Relaxed structures: InBTeF4

In InBTeF4, one Te atom in 4 was replaced by As, Br or Sb. All runs used one cell of 28 atoms, in which the atoms and the lattice relaxed.

As substituting for Te in InBTeF4 (F-43m), 1 in 4, relaxed in PBE:
{"group": "P-43m", "cell": {"a": 7.708}, "sites": [["As", "1b", 0.5, 0.5, 0.5], ["B", "4e", 0.2599, 0.2599, 0.7401], ["F", "4e", 0.1535, 0.1535, 0.8465], ["F", "12i", 0.1543, 0.3657, 0.6343], ["In", "4e", 0.2426, 0.2426, 0.2426], ["Te", "3d", 0, 0, 0.5]]}

Br substituting for Te in InBTeF4 (F-43m), 1 in 4, relaxed in PBE:
{"group": "P-43m", "cell": {"a": 7.72}, "sites": [["B", "4e", 0.253, 0.253, 0.747], ["Br", "1b", 0.5, 0.5, 0.5], ["F", "4e", 0.1443, 0.1443, 0.8557], ["F", "12i", 0.1435, 0.3556, 0.6444], ["In", "4e", 0.2316, 0.2316, 0.2316], ["Te", "3d", 0, 0, 0.5]]}

Sb substituting for Te in InBTeF4 (F-43m), 1 in 4, relaxed in PBE:
{"group": "P-43m", "cell": {"a": 7.791}, "sites": [["B", "4e", 0.2618, 0.2618, 0.7382], ["F", "4e", 0.1567, 0.1567, 0.8433], ["F", "12i", 0.1586, 0.3672, 0.6328], ["In", "4e", 0.2341, 0.2341, 0.2341], ["Sb", "1b", 0.5, 0.5, 0.5], ["Te", "3d", 0, 0, 0.5]]}
